Relaxed structures from a DFT study of these cases:
- an O vacancy near the interface of amorphous HfO2 on amorphous InGa3Zn2O8
- an O vacancy with added H near the interface of amorphous HfO2 on amorphous InGa3Zn2O8

They can include metastable forms and reference structures, such as a clean host or a free molecule. Learned potentials proposed many of the starting structures, and made any amorphous part.

A periodic cell (Ga30HHf40In10O159Zn20, charge +3), relaxed in r2SCAN:
260
Lattice="11 0 0 0 11 0 0 0 25.96" pbc="T T T"
Ga 0.849 4.813 0.235
O 0.617 1.322 0.389
Ga 1.811 9.347 0.569
O 4.521 5.715 0.735
O 4.292 10.981 0.658
O 0.513 8.061 0.835
O 3.453 8.451 0.92
Zn 4.776 1.878 1.004
O 10.269 5.813 0.96
In 9.72 2.437 1.094
O 7.697 9.969 1.298
Zn 7.28 0.851 1.707
O 1.837 5.519 1.689
O 7.183 5.862 1.703
Zn 7.088 7.974 1.775
In 9.791 9.819 1.818
O 1.043 10.372 1.941
Ga 1.407 1.307 2.128
O 6.232 2.617 2.141
Zn 5.729 4.57 2.106
Ga 4.505 9.775 2.103
O 3.162 2.032 2.176
Ga 0.514 6.785 2.284
O 9.038 7.796 2.314
O 0.6 3.064 2.357
O 9.328 0.86 2.46
Ga 8.895 5.608 2.53
In 3.47 6.773 2.478
O 8.897 3.723 2.558
Zn 2.65 3.844 2.714
O 5.244 8.082 2.851
O 5.775 0.06 2.984
O 1.713 7.868 3.172
O 4.253 4.912 3.386
O 3.349 10.173 3.487
Zn 7.56 2.857 3.633
O 10.585 5.815 3.568
Zn 4.066 1.016 3.699
Ga 1.504 9.678 3.728
Ga 0.176 4.088 3.871
O 1.167 0.784 4.048
O 10.31 9.659 3.989
O 8.162 6.077 4.274
In 10.082 0.815 4.488
In 9.066 7.965 4.474
Ga 6.753 10.668 4.471
O 1.904 4.287 4.576
Ga 5.467 7.898 4.704
O 7.111 8.906 4.702
O 8.021 1.008 4.924
O 3.487 6.921 4.872
O 10.256 2.983 5.021
O 6.625 3.568 5.113
O 3.693 2.008 5.243
Ga 3.477 5.07 5.166
Ga 7.211 5.215 5.537
O 1.629 9.375 5.599
O 5.89 6.457 5.728
O 5.881 0.278 5.98
In 1.905 1.292 5.974
Ga 2.776 8.076 6.089
Zn 5.075 2.912 6.152
O 4.587 8.733 6.342
O 9.738 7.936 6.449
O 10.814 0.365 6.552
Zn 10.997 9.368 6.648
Ga 7.453 1.166 6.748
Ga 10.454 3.434 6.782
O 4.083 4.538 6.849
Ga 4.745 10.425 7.108
O 1.062 2.683 7.302
O 7.924 5.247 7.269
O 10.524 5.177 7.298
O 3.045 0.095 7.382
Zn 5.683 7.293 7.407
O 6.304 2.357 7.588
O 9.087 2.366 7.553
Ga 9.119 6.653 7.6
O 2.063 7.476 7.684
O 8.307 10.822 7.791
Zn 0.981 5.927 8.14
Ga 9.925 0.7 8.186
O 7.413 7.695 8.269
In 7.686 3.652 8.641
O 5.759 10.45 8.642
Ga 4.274 4.714 8.746
O 0.388 9.861 8.671
Ga 7.442 9.487 8.84
Ga 2.197 10.376 8.846
Zn 1.904 2.642 8.939
O 4.586 6.7 8.889
Zn 5.473 1.582 9.213
O 3.834 2.935 9.22
O 10.204 6.961 9.197
Ga 2.883 7.443 9.406
O 2.41 5.51 9.524
O 3.458 9.227 9.543
O 6.046 4.67 9.636
O 1.98 0.795 9.966
O 9.943 1.122 10.038
Ga 10.711 8.693 9.981
O 7.177 2.125 10.106
O 8.938 9.421 10.128
In 6.36 6.694 10.197
O 8.903 4.224 10.362
O 6.411 8.877 10.503
Ga 9.577 5.921 10.637
O 1.367 7.832 10.59
Ga 4.848 9.949 10.64
O 1.25 3.193 10.691
O 4.854 0.765 10.843
Ga 8.326 1.045 11.024
Zn 0.513 0.318 11.059
Ga 1.896 4.907 11.239
In 3.298 2.027 11.255
O 8.197 6.905 11.256
Zn 7.246 3.58 11.536
Ga 7.933 8.902 11.649
In 10.386 3.035 11.672
O 10.985 5.285 11.657
O 0.037 9.555 11.835
O 3.449 4.036 11.861
O 5.102 6.669 11.886
O 7.664 10.816 12.219
O 4.442 9.392 12.349
O 8.502 2.303 12.458
Ga 1.168 8.074 12.462
Ga 4.739 5.061 12.568
O 10.922 1.154 12.7
O 2.148 6.312 12.808
O 2.739 0.977 12.969
O 6.27 4.156 13.04
Zn 5.634 8.107 13.138
O 0.752 3.548 13.42
O 10.662 7.402 13.384
O 7.541 8.373 13.351
Zn 10.227 10.388 13.395
Zn 3.417 10.251 13.612
Hf 0.371 5.498 13.773
Hf 7.276 0.777 14.09
Hf 1.323 1.743 14.131
Zn 8.864 7.246 14.09
O 2.092 8.621 14.065
O 4.274 5.233 14.44
O 9.564 5.325 14.619
O 5.596 2.035 14.711
Hf 3.172 6.944 14.718
O 8.831 10.671 14.708
O 4.915 7.932 14.952
O 0.495 10.872 15.036
Hf 5.728 4.028 15.097
O 6.045 10.601 15.237
O 8.314 2.139 15.315
O 1.56 5.743 15.375
O 2.795 2.356 15.496
O 3.232 10.527 15.536
O 0.076 2.294 15.744
O 7.273 5.085 15.776
H 7.683 6.704 15.884
Hf 9.129 3.897 15.964
O 7.95 7.655 15.998
Hf 9.818 0.781 16.114
Hf 4.478 1.002 16.107
Hf 1.501 9.466 16.162
Hf 6.093 8.854 16.427
O 2.683 7.654 16.637
O 10.9 7.892 16.633
O 10.928 4.304 17.003
Hf 1.73 2.984 17.136
O 5.349 3.878 17.085
Hf 0.918 6.246 17.284
O 10.199 10.298 17.447
O 5.504 7.111 17.546
O 5.848 1.128 17.578
O 7.531 9.623 17.731
O 8.445 4.217 17.777
Hf 9.171 8.386 17.756
O 9.425 1.801 17.853
O 3.4 1.852 17.878
Hf 6.78 5.508 17.926
O 4.934 9.614 17.913
O 2.079 10.1 17.874
O 2.232 4.752 18.061
O 0.916 1.803 18.518
Hf 3.711 7.983 18.497
O 8.236 6.78 18.642
Hf 5.199 2.745 18.847
Hf 10.099 3.618 18.97
O 10.795 5.709 18.977
O 1.681 7.415 18.983
Hf 10.067 0.385 19.213
Hf 6.399 10.891 19.194
Hf 2.643 0.466 19.331
O 6.109 4.6 19.537
O 10.16 8.371 19.498
O 3.862 6.369 19.712
O 6.882 1.98 19.769
O 4.592 0.864 19.942
O 8.366 10.702 20.024
Hf 1.801 5.528 20.051
O 3.227 9.365 20.069
O 0.754 10.753 20.157
O 8.878 4.474 20.294
O 9.852 2.022 20.44
O 0.743 3.828 20.364
O 4.122 3.401 20.47
Hf 9.477 6.455 20.498
Hf 0.969 8.743 20.561
O 6.126 9.72 20.891
O 2.331 1.552 21.119
Hf 7.547 3.21 21.263
Hf 4.748 5.263 21.288
O 0.437 6.752 21.287
O 8.047 7.655 21.284
Hf 0.518 2.192 21.581
O 2.669 5.563 21.833
Hf 8.097 9.594 21.789
Hf 4.364 9.018 21.892
O 10.293 9.413 21.904
O 6.656 4.873 22.03
O 5.287 7.153 22.016
Hf 4.161 1.988 22.061
O 2.279 8.421 22.158
O 6.191 2.115 22.471
O 9.162 5.734 22.481
O 4.215 10.938 22.515
O 8.678 2.802 22.891
O 4.249 3.95 22.949
Hf 7.241 6.669 22.973
O 0.463 3.432 23.126
O 0.428 0.89 23.247
Hf 1.627 6.749 23.157
O 8.684 10.723 23.446
O 7.179 8.703 23.451
Hf 10.658 10.106 23.747
Hf 9.653 4.346 23.86
O 3.154 1.689 24.008
O 0.322 8.174 23.982
O 4.275 8.898 24.015
Hf 7.083 2.191 24.398
O 3.097 6.354 24.449
O 0.3 5.76 24.529
O 5.791 5.957 24.467
Hf 3.917 10.834 24.572
O 6.064 0.297 24.657
Hf 1.26 2.163 24.69
O 8.455 6.591 24.74
Hf 4.138 4.474 24.853
O 8.02 3.922 25.03
O 1.918 10.272 24.958
Hf 7.497 9.957 25.14
O 5.417 2.979 25.406
Hf 10.177 7.33 25.424
Hf 4.644 7.448 25.386
O 10.656 3.476 25.518
O 2.318 3.798 25.495
O 9.598 9.401 25.49
Zn 7.203 5.466 25.814
O 8.199 1.27 25.851
O 6.299 8.39 25.947

A periodic cell (Ga30HHf40In10O159Zn20, charge +1), relaxed in r2SCAN:
260
Lattice="11 0 0 0 11 0 0 0 25.96" pbc="T T T"
O 6.295 8.4 -0.001
Ga 0.863 4.82 0.23
O 0.638 1.328 0.388
Ga 1.813 9.348 0.564
O 4.522 5.725 0.738
O 4.277 10.99 0.655
O 0.531 8.048 0.827
O 3.452 8.457 0.917
Zn 4.779 1.882 1.01
O 10.27 5.808 0.955
In 9.738 2.447 1.103
O 7.698 9.979 1.304
Zn 7.29 0.865 1.707
O 1.839 5.522 1.686
O 7.178 5.865 1.698
Zn 7.089 7.977 1.783
In 9.793 9.824 1.817
O 1.042 10.37 1.929
Ga 1.41 1.307 2.136
O 6.239 2.619 2.131
Zn 5.734 4.571 2.12
Ga 4.506 9.782 2.095
O 3.163 2.037 2.175
Ga 0.512 6.782 2.282
O 9.043 7.796 2.297
O 0.597 3.067 2.356
O 9.343 0.864 2.453
Ga 8.89 5.607 2.524
In 3.468 6.778 2.485
O 8.883 3.724 2.551
Zn 2.655 3.846 2.72
O 5.243 8.092 2.842
O 5.765 0.068 2.963
O 1.705 7.872 3.161
O 4.252 4.919 3.381
O 3.343 10.176 3.472
Zn 7.564 2.841 3.646
O 10.576 5.814 3.562
Zn 4.057 1.012 3.717
Ga 1.498 9.68 3.724
Ga 0.175 4.09 3.878
O 1.164 0.779 4.037
O 10.307 9.655 3.967
O 8.142 6.09 4.244
In 10.077 0.807 4.494
In 9.067 7.965 4.47
Ga 6.749 10.679 4.451
O 1.901 4.319 4.553
Ga 5.462 7.92 4.7
O 7.115 8.919 4.669
O 3.478 6.936 4.848
O 8.001 1.038 4.878
O 10.25 2.976 5.005
O 6.565 3.586 5.069
O 3.648 2.029 5.23
Ga 3.47 5.09 5.165
Ga 7.188 5.218 5.503
O 1.629 9.373 5.585
O 5.877 6.468 5.704
O 5.85 0.304 5.928
In 1.887 1.265 5.993
Ga 2.778 8.079 6.093
Zn 5.029 2.923 6.161
O 4.588 8.747 6.311
O 9.735 7.923 6.433
O 10.809 0.345 6.521
Ga 7.435 1.183 6.725
Zn 0.018 9.335 6.674
Ga 10.423 3.424 6.779
O 4.058 4.562 6.839
Ga 4.761 10.434 7.097
O 7.936 5.226 7.199
O 10.539 5.175 7.241
O 1.034 2.669 7.295
O 3.058 0.089 7.372
Zn 5.666 7.273 7.401
O 9.039 2.358 7.503
O 6.27 2.357 7.56
Ga 9.12 6.628 7.589
O 2.076 7.444 7.664
O 8.292 10.779 7.66
Ga 9.875 0.683 8.136
Zn 0.962 5.912 8.174
O 7.402 7.656 8.244
In 7.613 3.687 8.619
O 0.487 9.779 8.607
O 5.793 10.443 8.598
Ga 4.205 4.713 8.762
Ga 7.473 9.469 8.799
O 4.574 6.744 8.883
Ga 2.229 10.393 8.865
Zn 1.854 2.639 8.951
Zn 5.528 1.585 9.23
O 3.803 2.901 9.169
O 10.243 6.921 9.156
Ga 2.884 7.451 9.403
O 2.416 5.497 9.515
O 3.479 9.234 9.549
O 5.94 4.687 9.585
O 9.968 0.985 9.94
Ga 10.761 8.675 9.928
O 1.973 0.797 9.987
O 8.981 9.296 9.979
O 7.26 2.141 10.051
In 6.367 6.685 10.186
O 8.636 4.465 10.274
O 6.441 8.915 10.49
Ga 9.545 5.987 10.639
O 1.393 7.793 10.588
Ga 4.866 9.943 10.641
O 1.266 3.22 10.7
O 4.85 0.757 10.803
Zn 0.468 0.347 11.056
Ga 8.413 1.236 11.155
In 3.314 2.047 11.226
Ga 1.891 4.923 11.269
O 8.179 6.976 11.283
Zn 7.316 3.61 11.643
O 10.975 5.383 11.642
Ga 7.997 8.878 11.595
In 10.351 3.069 11.66
O 3.504 4.073 11.783
O 0.056 9.503 11.775
O 5.057 6.729 11.853
O 8.229 10.691 12.2
O 4.479 9.454 12.377
Ga 1.116 8.054 12.481
Ga 4.728 5.122 12.551
O 7.38 1.945 12.689
O 10.961 1.06 12.805
O 2.108 6.326 12.815
O 2.791 1.036 12.981
O 6.286 4.341 13.118
Zn 5.61 8.111 13.154
Zn 10.006 10.397 13.171
O 7.465 8.49 13.345
O 0.942 3.604 13.387
O 10.577 7.432 13.515
Zn 3.377 10.277 13.598
Hf 0.259 5.485 13.766
Hf 7.271 0.664 14.145
Hf 1.346 1.793 14.112
O 2.071 8.609 14.074
O 4.129 5.139 14.419
Zn 8.923 7.882 14.401
O 9.585 5.016 14.667
Hf 3.129 6.906 14.71
O 5.525 1.942 14.804
O 8.902 10.477 14.78
Hf 5.577 3.91 15.037
H 7.65 5.57 15.021
O 4.909 7.827 14.972
O 0.602 10.927 15.203
O 5.979 10.51 15.334
O 8.346 1.943 15.353
O 1.47 5.762 15.369
O 3.251 10.433 15.544
O 2.803 2.284 15.573
O 0.012 2.335 15.686
O 7.232 4.984 15.667
Hf 9.267 3.652 16.026
Hf 9.892 0.659 16.089
O 7.99 7.768 16.105
Hf 4.496 0.862 16.197
Hf 1.541 9.444 16.166
Hf 6.162 8.765 16.422
O 2.687 7.592 16.657
O 10.909 7.897 16.67
O 5.445 3.925 17.068
O 0.005 4.235 17.105
Hf 1.767 2.962 17.181
Hf 0.928 6.249 17.287
O 10.169 10.275 17.529
O 5.91 1.153 17.627
O 5.495 7.128 17.597
O 8.479 4.26 17.739
O 9.499 1.841 17.828
Hf 9.127 8.392 17.768
O 3.457 1.853 17.941
Hf 6.828 5.565 17.887
O 7.495 9.622 17.866
O 4.932 9.659 17.909
O 2.142 10.025 17.919
O 2.284 4.758 18.078
O 0.976 1.714 18.521
Hf 3.709 8.042 18.486
O 8.24 6.791 18.719
Hf 5.255 2.784 18.831
Hf 10.105 3.659 18.999
O 10.809 5.727 19
O 1.686 7.433 19.006
Hf 10.091 0.427 19.219
Hf 6.423 10.896 19.214
Hf 2.681 0.446 19.357
O 6.115 4.688 19.496
O 10.169 8.357 19.553
O 3.863 6.425 19.742
O 6.918 2.041 19.79
O 4.63 0.887 19.993
Hf 1.83 5.553 20.046
O 3.258 9.391 20.108
O 8.394 10.761 20.079
O 0.761 10.764 20.19
O 0.785 3.824 20.345
O 8.878 4.507 20.309
O 9.872 2.063 20.455
O 4.179 3.418 20.468
Hf 9.489 6.488 20.511
Hf 0.96 8.75 20.565
O 6.151 9.725 20.923
O 2.363 1.561 21.13
Hf 7.584 3.227 21.288
Hf 4.77 5.288 21.263
O 0.453 6.749 21.314
O 8.064 7.676 21.326
Hf 0.552 2.203 21.577
O 2.688 5.558 21.838
Hf 8.117 9.617 21.809
Hf 4.385 9.022 21.9
O 10.305 9.422 21.939
Hf 4.205 1.99 22.04
O 6.67 4.886 22.027
O 5.309 7.162 22.04
O 2.291 8.424 22.17
O 6.226 2.116 22.492
O 9.168 5.739 22.51
O 4.24 10.943 22.528
O 8.709 2.794 22.911
O 4.274 3.951 22.943
Hf 7.249 6.684 22.986
O 0.489 3.443 23.122
O 0.442 0.902 23.248
Hf 1.64 6.756 23.15
O 7.181 8.722 23.471
O 8.699 10.738 23.474
Hf 10.682 10.116 23.768
Hf 9.677 4.344 23.862
O 3.171 1.695 24.011
O 0.333 8.177 23.994
O 4.275 8.903 24.028
Hf 7.099 2.198 24.413
O 3.109 6.354 24.45
O 0.308 5.765 24.532
O 5.797 5.958 24.474
Hf 3.923 10.841 24.572
O 6.074 0.306 24.68
Hf 1.281 2.167 24.689
Hf 4.152 4.478 24.838
O 8.444 6.631 24.764
O 1.913 10.276 24.95
O 8.035 3.939 25.027
Hf 7.505 9.962 25.149
O 5.431 2.988 25.41
Hf 10.183 7.334 25.429
Hf 4.647 7.448 25.395
O 10.674 3.476 25.519
O 2.332 3.805 25.49
O 9.613 9.411 25.508
Zn 7.209 5.471 25.815
O 8.219 1.284 25.86

A periodic cell (Ga30HHf40In10O159Zn20, charge +3), relaxed in r2SCAN:
260
Lattice="11 0 0 0 11 0 0 0 25.96" pbc="T T T"
Ga 0.877 4.785 0.272
O 0.65 1.293 0.363
Ga 1.85 9.299 0.567
O 4.56 5.683 0.733
O 4.3 10.971 0.665
O 0.642 7.938 0.781
O 3.51 8.428 0.916
Zn 4.79 1.864 1.025
O 10.285 5.77 0.987
In 9.725 2.428 1.085
O 7.687 9.95 1.333
Zn 7.283 0.845 1.713
O 1.868 5.489 1.724
O 7.215 5.855 1.708
Zn 7.126 7.953 1.797
In 9.796 9.838 1.826
O 1.046 10.331 1.916
Ga 1.418 1.29 2.11
O 6.244 2.614 2.149
Zn 5.758 4.568 2.14
Ga 4.527 9.766 2.106
O 3.176 2.017 2.192
O 0.611 3.048 2.338
Ga 0.531 6.762 2.297
O 9.112 7.794 2.287
O 9.341 0.862 2.457
Ga 8.922 5.577 2.536
In 3.48 6.78 2.482
O 8.902 3.699 2.563
Zn 2.692 3.831 2.732
O 5.265 8.076 2.856
O 5.771 0.061 2.987
O 1.711 7.865 3.179
O 4.272 4.942 3.404
O 3.351 10.149 3.478
Zn 7.574 2.831 3.648
O 10.602 5.793 3.585
Zn 4.048 0.989 3.725
Ga 1.5 9.675 3.724
Ga 0.21 4.068 3.862
O 1.177 0.768 4.03
O 10.324 9.668 3.983
O 8.168 6.105 4.251
In 10.094 0.823 4.484
In 9.104 7.973 4.463
Ga 6.776 10.676 4.458
O 1.932 4.275 4.574
Ga 5.486 7.928 4.704
O 7.143 8.916 4.684
O 8.023 1.043 4.892
O 3.462 6.957 4.898
O 10.277 2.979 5.011
O 6.593 3.597 5.081
Ga 3.466 5.118 5.175
O 3.674 1.938 5.296
Ga 7.201 5.237 5.497
O 1.645 9.419 5.606
O 5.877 6.47 5.709
O 5.9 0.291 5.958
In 1.887 1.202 6.011
Zn 5.033 2.949 6.126
Ga 2.797 8.129 6.123
O 4.615 8.763 6.335
O 9.755 7.959 6.446
O 10.809 0.347 6.543
Ga 7.444 1.211 6.722
Zn 0.039 9.362 6.709
Ga 10.471 3.464 6.765
O 4.066 4.577 6.854
Ga 4.78 10.456 7.106
O 7.933 5.278 7.216
O 1.032 2.634 7.305
O 10.564 5.214 7.254
O 3.068 0.045 7.443
Zn 5.679 7.298 7.393
O 6.273 2.396 7.546
O 9.063 2.403 7.492
Ga 9.126 6.667 7.576
O 2.085 7.581 7.745
O 8.297 10.854 7.743
Ga 9.902 0.757 8.14
Zn 0.976 6.008 8.152
O 7.387 7.72 8.259
In 7.651 3.695 8.579
O 5.761 10.487 8.65
O 0.472 9.851 8.698
Ga 4.23 4.755 8.757
Ga 7.435 9.524 8.806
Zn 1.892 2.669 8.931
O 4.559 6.755 8.886
Ga 2.267 10.383 8.954
Zn 5.422 1.64 9.177
O 3.805 2.98 9.212
O 10.208 6.974 9.168
O 2.393 5.574 9.537
Ga 2.876 7.495 9.492
O 6.016 4.72 9.642
O 3.459 9.267 9.852
O 1.974 0.851 9.988
O 9.958 1.124 9.969
O 7.156 2.136 10.029
Ga 10.716 8.7 9.963
O 8.931 9.384 10.05
O 8.891 4.29 10.208
In 6.298 6.757 10.187
O 6.397 8.929 10.525
Ga 9.527 5.952 10.592
O 1.217 3.283 10.652
O 1.319 7.82 10.656
O 4.815 0.877 10.826
Ga 4.926 10.066 10.8
Zn 0.502 0.306 11.036
Ga 8.362 1.169 10.982
O 8.134 6.912 11.227
In 3.24 2.091 11.309
Ga 1.836 4.985 11.256
Zn 7.189 3.64 11.423
In 10.4 3.113 11.642
Ga 7.963 8.85 11.59
O 10.893 5.354 11.69
O 3.417 4.123 11.808
O 10.921 9.52 11.829
O 4.99 6.822 11.898
O 7.916 10.832 12.181
O 8.549 2.501 12.304
Ga 4.685 5.166 12.531
Ga 1.02 8.09 12.542
O 10.837 1.147 12.622
O 4.985 9.932 12.696
O 2.018 6.304 12.826
O 6.147 4.129 12.919
O 2.58 0.97 12.952
Zn 9.848 10.555 13.11
Zn 5.619 8.15 13.22
O 7.506 8.465 13.318
O 0.808 3.58 13.378
O 10.539 7.398 13.617
Zn 3.392 10.328 13.661
Hf 0.302 5.479 13.81
O 2.161 8.658 13.967
Hf 6.938 0.366 14.072
Hf 1.151 1.726 14.159
H 8.571 5.29 14.242
O 5.372 1.747 14.439
O 4.211 5.221 14.398
O 9.406 4.861 14.473
Zn 8.919 8.028 14.532
Hf 3.154 6.962 14.724
O 8.747 10.287 14.704
Hf 5.516 3.754 14.911
O 4.905 7.894 14.998
O 0.443 10.884 15.13
O 7.935 1.702 15.28
O 10.468 2.228 15.284
O 1.517 5.792 15.357
O 5.924 10.446 15.449
O 2.49 2.254 15.596
O 3.17 10.543 15.616
O 7.094 4.562 15.747
Hf 9.651 0.548 16.002
Hf 8.943 3.428 15.965
Hf 4.45 1.021 16.197
O 7.934 7.61 16.21
Hf 1.5 9.517 16.252
O 2.667 7.66 16.649
Hf 6.139 8.72 16.563
O 4.778 3.171 16.673
O 10.887 7.871 16.664
O 0.162 4.125 16.942
Hf 1.929 3.041 17.334
Hf 0.953 6.23 17.282
O 5.438 7.029 17.533
O 10.233 10.282 17.491
O 5.85 1.004 17.643
O 8.729 4.441 17.617
Hf 7.056 5.68 17.625
O 9.316 1.85 17.664
Hf 9.188 8.399 17.812
O 7.564 9.662 17.814
O 3.348 1.666 18.046
O 2.067 10.062 17.986
O 2.373 4.87 18.122
O 5.002 9.496 18.116
O 0.749 1.91 18.502
Hf 3.728 7.925 18.535
Hf 5.26 2.692 18.769
O 6.143 4.495 18.814
O 8.259 6.83 18.756
Hf 10.203 3.636 18.866
O 10.837 5.696 18.936
O 1.702 7.426 19.024
Hf 10.112 0.489 19.155
Hf 6.469 10.852 19.281
Hf 2.741 0.332 19.492
O 10.203 8.332 19.557
O 6.951 1.968 19.759
O 3.889 6.387 19.843
O 4.676 0.845 20.067
Hf 1.815 5.575 20.093
O 3.254 9.354 20.147
O 8.469 10.711 20.073
O 8.883 4.451 20.177
O 0.734 10.807 20.194
O 0.792 3.844 20.338
O 9.828 2.082 20.429
O 4.36 3.432 20.47
Hf 9.494 6.403 20.486
Hf 0.94 8.753 20.61
O 6.21 9.704 20.997
O 2.385 1.623 21.113
Hf 7.691 3.147 21.243
O 0.449 6.737 21.316
O 8.128 7.64 21.327
Hf 4.704 5.266 21.411
Hf 0.536 2.208 21.563
O 6.685 4.86 21.805
Hf 8.19 9.578 21.832
O 2.643 5.493 21.9
Hf 4.405 8.99 21.939
Hf 4.256 1.966 22.046
O 10.368 9.407 21.962
O 5.341 7.14 22.097
O 2.306 8.383 22.197
O 9.163 5.619 22.426
O 6.265 2.093 22.479
O 4.215 10.917 22.529
O 8.722 2.776 22.942
Hf 7.296 6.621 22.948
O 4.286 3.919 22.983
O 0.478 3.428 23.119
O 0.482 0.879 23.225
Hf 1.639 6.729 23.2
O 7.318 8.631 23.509
O 8.748 10.708 23.498
Hf 10.732 10.102 23.807
Hf 9.659 4.354 23.915
O 3.189 1.675 24.026
O 0.308 8.139 24.003
O 4.329 8.887 24.043
Hf 7.122 2.141 24.405
O 5.85 5.893 24.454
O 3.15 6.332 24.453
O 0.33 5.736 24.567
Hf 3.933 10.827 24.585
O 6.089 0.249 24.654
Hf 1.289 2.164 24.671
O 8.551 6.41 24.698
Hf 4.169 4.434 24.899
O 1.928 10.218 24.945
O 8.053 3.84 25.103
Hf 7.536 9.936 25.168
O 5.445 2.933 25.413
Hf 4.706 7.411 25.381
O 10.693 3.452 25.528
O 2.347 3.78 25.521
Hf 10.191 7.306 25.464
O 9.644 9.376 25.557
Zn 7.228 5.412 25.828
O 8.222 1.2 25.865
O 6.374 8.324 25.946
